Relaxed structures: P-3m1 Tm2O2S(0001) on Pnma MoO3(100)

6 cells of Tm2O2S(0001) on 5 of MoO3(100), with [11-20] along [010]; the film is strained by +1.3% and −0.5% in the plane and −0.3% along its normal. The learned potential PET-MAD placed the film on the substrate, for up to three pairs of terminations. DFT then relaxed up to 6 Å on each side of the interface, with the rest of the substrate held and the rest of the film rigid, and the same atoms of each slab alone.

The interface (30 Mo, 126 O, 18 S and 36 Tm atoms), relaxed in r2SCAN+rVV10:
210
Lattice="3.6869 0 0 0 19.5073 0 0 0 53.76" pbc="T T F"
O 0.919 0.112 6.828
O 0.919 4.014 6.828
O 0.919 7.915 6.828
O 0.919 11.816 6.828
O 0.919 15.718 6.828
Mo 0.919 0.282 8.485
Mo 0.919 4.184 8.485
Mo 0.919 8.085 8.485
Mo 0.919 11.987 8.485
Mo 0.919 15.888 8.485
O 0.918 2.015 8.701
O 0.918 5.917 8.701
O 0.918 9.818 8.701
O 0.918 13.72 8.701
O 0.918 17.621 8.701
O 2.762 3.886 9.026
O 2.762 7.788 9.026
O 2.762 11.689 9.026
O 2.762 15.59 9.026
O 2.762 19.492 9.026
O 0.917 0.001 10.863
O 0.917 3.903 10.863
O 0.917 7.804 10.863
O 0.917 11.706 10.863
O 0.917 15.607 10.863
O 2.76 1.88 11.162
O 2.76 5.781 11.162
O 2.76 9.682 11.162
O 2.76 13.584 11.162
O 2.76 17.485 11.162
Mo 2.764 3.609 11.39
Mo 2.764 7.511 11.39
Mo 2.764 11.412 11.39
Mo 2.764 15.313 11.39
Mo 2.764 19.215 11.39
O 2.765 3.767 13.055
O 2.765 7.669 13.055
O 2.765 11.57 13.055
O 2.765 15.472 13.055
O 2.765 19.373 13.055
O 0.922 1.817 13.65
O 0.922 5.718 13.65
O 0.922 9.62 13.65
O 0.922 13.521 13.65
O 0.922 17.422 13.65
Mo 0.922 1.651 15.316
Mo 0.922 5.553 15.316
Mo 0.922 9.454 15.316
Mo 0.922 13.355 15.316
Mo 0.922 17.257 15.316
O 0.922 3.819 15.538
O 0.922 7.721 15.538
O 0.922 11.622 15.538
O 0.922 15.524 15.538
O 0.922 19.425 15.538
O 2.765 1.95 15.846
O 2.765 5.852 15.846
O 2.765 9.753 15.846
O 2.765 13.655 15.846
O 2.765 17.556 15.846
O 0.922 1.951 17.667
O 0.922 5.853 17.667
O 0.922 9.754 17.667
O 0.922 13.655 17.667
O 0.922 17.557 17.667
O 2.765 0.082 17.975
O 2.765 3.984 17.975
O 2.765 7.885 17.975
O 2.765 11.787 17.975
O 2.765 15.688 17.975
Mo 2.765 2.25 18.197
Mo 2.765 6.152 18.197
Mo 2.765 10.053 18.197
Mo 2.765 13.955 18.197
Mo 2.765 17.856 18.197
O 2.765 2.085 19.863
O 2.765 5.986 19.863
O 2.765 9.888 19.863
O 2.765 13.789 19.863
O 2.765 17.691 19.863
O 0.922 0.134 20.458
O 0.922 4.035 20.458
O 0.922 7.937 20.458
O 0.922 11.838 20.458
O 0.922 15.74 20.458
Mo 0.941 0.303 22.119
Mo 0.896 4.2 22.119
Mo 0.967 8.098 22.12
Mo 0.89 11.994 22.123
Mo 0.928 15.899 22.122
O 0.924 2.034 22.339
O 0.926 5.932 22.341
O 0.936 9.833 22.35
O 0.932 17.631 22.347
O 0.907 13.73 22.354
O 2.786 0.021 22.662
O 2.739 3.911 22.662
O 2.814 7.809 22.657
O 2.731 11.722 22.679
O 2.771 15.611 22.686
O 0.962 0.037 24.47
O 0.863 3.898 24.473
O 1.018 7.765 24.46
O 0.854 11.674 24.492
O 0.936 15.592 24.472
O 2.761 1.924 24.803
O 2.776 5.772 24.776
O 2.777 9.643 24.819
O 2.775 17.554 24.779
Mo 2.665 3.666 25.017
Mo 2.916 7.515 25.016
Mo 2.655 11.392 25.044
O 2.761 13.592 25
Mo 2.785 15.357 25.012
Mo 2.828 19.288 25.002
O 2.83 15.74 26.646
O 2.503 3.803 26.697
O 3.164 7.557 26.687
O 2.433 11.433 26.709
O 2.922 19.48 26.678
O 1.874 1.724 28.669
O 0.169 5.063 28.682
O 0.173 17.904 28.715
O 1.859 8.345 28.761
O 0.173 11.534 28.843
O 1.921 14.661 28.818
Tm 0.05 0.6 29.137
Tm 1.987 3.916 29.125
Tm 0.046 7.212 29.188
Tm 2 16.841 29.244
Tm 1.983 10.456 29.306
Tm 0.1 13.639 29.388
S 0.102 2.842 31.063
S 1.948 6.093 31.09
S 1.952 19.091 31.083
S 0.106 9.336 31.153
S 1.959 12.58 31.206
S 0.12 15.845 31.156
Tm 1.954 1.766 32.936
Tm 0.108 5.012 32.941
Tm 1.954 8.257 32.961
Tm 0.112 11.505 32.984
Tm 1.958 14.768 32.979
Tm 0.112 18.024 32.953
O 0.111 0.673 33.508
O 1.952 3.915 33.508
O 0.11 7.157 33.521
O 1.954 10.407 33.539
O 0.114 13.673 33.54
O 1.956 16.933 33.525
O 1.955 1.772 35.188
O 0.111 5.024 35.188
O 1.955 8.275 35.188
O 0.111 11.526 35.188
O 1.955 14.777 35.188
O 0.111 18.028 35.188
Tm 0.112 0.677 35.748
Tm 1.955 3.928 35.748
Tm 0.112 7.179 35.748
Tm 1.955 10.43 35.748
Tm 0.112 13.681 35.748
Tm 1.955 16.933 35.748
S 0.111 2.845 37.58
S 1.954 6.096 37.58
S 0.111 9.347 37.58
S 1.954 12.598 37.58
S 0.111 15.849 37.58
S 1.954 19.101 37.58
Tm 1.956 1.762 39.411
Tm 0.112 5.013 39.411
Tm 1.956 8.264 39.411
Tm 0.112 11.516 39.411
Tm 1.956 14.767 39.411
Tm 0.112 18.018 39.411
O 0.112 0.667 39.972
O 1.956 3.918 39.972
O 0.112 7.17 39.972
O 1.956 10.421 39.972
O 0.112 13.672 39.972
O 1.956 16.923 39.972
O 1.955 1.772 41.645
O 0.111 5.024 41.645
O 1.955 8.275 41.645
O 0.111 11.526 41.645
O 1.955 14.777 41.645
O 0.111 18.028 41.645
Tm 0.11 0.676 42.259
Tm 1.953 3.927 42.259
Tm 0.11 7.178 42.259
Tm 1.953 10.429 42.259
Tm 0.11 13.68 42.259
Tm 1.953 16.932 42.259
S 0.11 2.845 44.145
S 1.954 6.096 44.145
S 0.11 9.347 44.145
S 1.954 12.599 44.145
S 0.11 15.85 44.145
S 1.954 19.101 44.145
Tm 1.955 1.765 46.04
Tm 0.112 5.016 46.04
Tm 1.955 8.268 46.04
Tm 0.112 11.519 46.04
Tm 1.955 14.77 46.04
Tm 0.112 18.021 46.04
O 0.113 0.674 46.656
O 1.956 3.925 46.656
O 0.113 7.176 46.656
O 1.956 10.428 46.656
O 0.113 13.679 46.656
O 1.956 16.93 46.656

The strained slab of P-3m1 Tm2O2S(0001) alone (36 O, 18 S and 36 Tm atoms), relaxed in r2SCAN+rVV10:
90
Lattice="3.6869 0 0 0 19.5073 0 0 0 32" pbc="T T F"
O 1.961 1.744 7.141
O 0.118 4.995 7.141
O 1.961 8.246 7.141
O 0.118 11.497 7.141
O 1.961 14.748 7.141
O 0.118 18 7.141
Tm 0.118 0.656 7.724
Tm 1.961 3.907 7.724
Tm 0.118 7.158 7.724
Tm 1.961 10.409 7.724
Tm 0.118 13.661 7.724
Tm 1.961 16.912 7.724
S 0.118 2.825 9.559
S 1.961 6.076 9.559
S 0.118 9.327 9.559
S 1.961 12.579 9.559
S 0.118 15.83 9.559
S 1.961 19.081 9.559
Tm 1.961 1.745 11.398
Tm 0.118 4.996 11.398
Tm 1.961 8.247 11.398
Tm 0.118 11.498 11.398
Tm 1.961 14.749 11.398
Tm 0.118 18.001 11.398
O 0.118 0.65 11.958
O 1.962 3.901 11.958
O 0.118 7.153 11.958
O 1.962 10.404 11.958
O 0.118 13.655 11.958
O 1.962 16.906 11.958
O 1.961 1.757 13.632
O 0.118 5.008 13.632
O 1.961 8.26 13.632
O 0.118 11.511 13.632
O 1.961 14.762 13.632
O 0.118 18.013 13.632
Tm 0.118 0.662 14.192
Tm 1.962 3.913 14.192
Tm 0.118 7.164 14.192
Tm 1.962 10.415 14.192
Tm 0.118 13.666 14.192
Tm 1.962 16.918 14.192
S 0.118 2.829 16.024
S 1.961 6.081 16.024
S 0.118 9.332 16.024
S 1.961 12.583 16.024
S 0.118 15.834 16.024
S 1.961 19.085 16.024
Tm 1.962 1.747 17.855
Tm 0.119 4.998 17.855
Tm 1.962 8.249 17.855
Tm 0.119 11.501 17.855
Tm 1.962 14.752 17.855
Tm 0.119 18.003 17.855
O 0.119 0.652 18.416
O 1.962 3.903 18.416
O 0.119 7.155 18.416
O 1.962 10.406 18.416
O 0.119 13.657 18.416
O 1.962 16.908 18.416
O 1.961 1.757 20.088
O 0.118 5.008 20.088
O 1.961 8.26 20.088
O 0.118 11.511 20.088
O 1.961 14.762 20.088
O 0.118 18.013 20.088
Tm 0.116 0.66 20.703
Tm 1.96 3.912 20.703
Tm 0.116 7.163 20.703
Tm 1.96 10.414 20.703
Tm 0.116 13.665 20.703
Tm 1.96 16.917 20.703
S 0.117 2.83 22.589
S 1.96 6.081 22.589
S 0.117 9.332 22.589
S 1.96 12.584 22.589
S 0.117 15.835 22.589
S 1.96 19.086 22.589
Tm 1.962 1.75 24.484
Tm 0.118 5.001 24.484
Tm 1.962 8.253 24.484
Tm 0.118 11.504 24.484
Tm 1.962 14.755 24.484
Tm 0.118 18.006 24.484
O 0.119 0.659 25.1
O 1.963 3.91 25.1
O 0.119 7.161 25.1
O 1.963 10.412 25.1
O 0.119 13.664 25.1
O 1.963 16.915 25.1
